Relaxed crystal structures

Mg2NI (Pna21), relaxed in r2SCAN:
{"group": "Pna2_1", "cell": {"a": 6.575, "b": 8.243, "c": 6.379}, "sites": [["Mg", "4a", 0.0194, 0.0454, 0.3], ["Mg", "4a", 0.3417, 0.1969, 0.9693], ["N", "4a", 0.0513, 0.128, 0.0066], ["I", "4a", 0.4208, 0.124, 0.5024]]}

Mg2NI (P21/c), relaxed in r2SCAN:
{"group": "P2_1/c", "cell": {"a": 10.151, "b": 6.478, "c": 5.608, "beta": 96.47}, "sites": [["Mg", "4e", 0.1046, 0.8756, 0.9311], ["Mg", "4e", 0.097, 0.1275, 0.4426], ["N", "4e", 0.01, 0.8749, 0.2464], ["I", "4e", 0.3314, -0.0009, 0.7169]]}

Mg2SbN3 (P42/mnm), relaxed in r2SCAN:
{"group": "P4_2/mnm", "cell": {"a": 5.76, "c": 10.186}, "sites": [["Sb", "4f", 0.1847, 0.1847, 0], ["Mg", "8j", 0.1762, 0.1762, 0.332], ["N", "4g", 0.174, 0.826, 0], ["N", "8j", 0.3113, 0.3113, 0.1617]]}

Mg5N3Br (P-6m2), relaxed in r2SCAN:
{"group": "P-6m2", "cell": {"a": 3.433, "c": 12.96}, "sites": [["Br", "1a", 0, 0, 0], ["Mg", "2g", 0, 0, 0.1911], ["N", "2h", "1/3", "2/3", 0.2662], ["Mg", "2i", "2/3", "1/3", 0.3406], ["N", "1f", "2/3", "1/3", 0.5], ["Mg", "1d", "1/3", "2/3", 0.5]]}

Mg2SbN3 (Cm), relaxed in r2SCAN:
{"group": "Cm", "cell": {"a": 17.794, "b": 3.364, "c": 5.538, "beta": 90.57}, "sites": [["Mg", "2a", 0.942, 0, 0.988], ["Mg", "2a", 0.06, 0, 0.6023], ["Mg", "2a", 0.728, 0, 0.4894], ["Mg", "2a", 0.2791, 0, 0.9762], ["Sb", "2a", 0.615, 0, 0.1215], ["Sb", "2a", 0.3865, 0, 0.4699], ["N", "2a", 0.9408, 0, 0.5999], ["N", "2a", 0.062, 0, -0.0137], ["N", "2a", 0.6081, 0, 0.4763], ["N", "2a", 0.7233, 0, 0.0882], ["N", "2a", 0.3918, 0, 0.1157], ["N", "2a", 0.2853, 0, 0.5993]]}

Mg3MoN4 (Cmcm), relaxed in r2SCAN:
{"group": "Cmcm", "cell": {"a": 8.047, "b": 7.885, "c": 6.72}, "sites": [["Mo", "4c", 0, 0.176, 0.25], ["Mg", "4c", 0, 0.8195, 0.25], ["Mg", "8e", 0.3194, 0, 0], ["N", "8g", 0.1769, 0.0251, 0.25], ["N", "8f", 0, 0.3073, 0.0191]]}

Mg2SbN3 (P42/mnm), relaxed in r2SCANh:
{"group": "P4_2/mnm", "cell": {"a": 5.743, "c": 10.163}, "sites": [["Sb", "4f", 0.1844, 0.1844, 0], ["Mg", "8j", 0.1761, 0.1761, 0.332], ["N", "4g", 0.1735, 0.8265, 0], ["N", "8j", 0.3109, 0.3109, 0.1613]]}
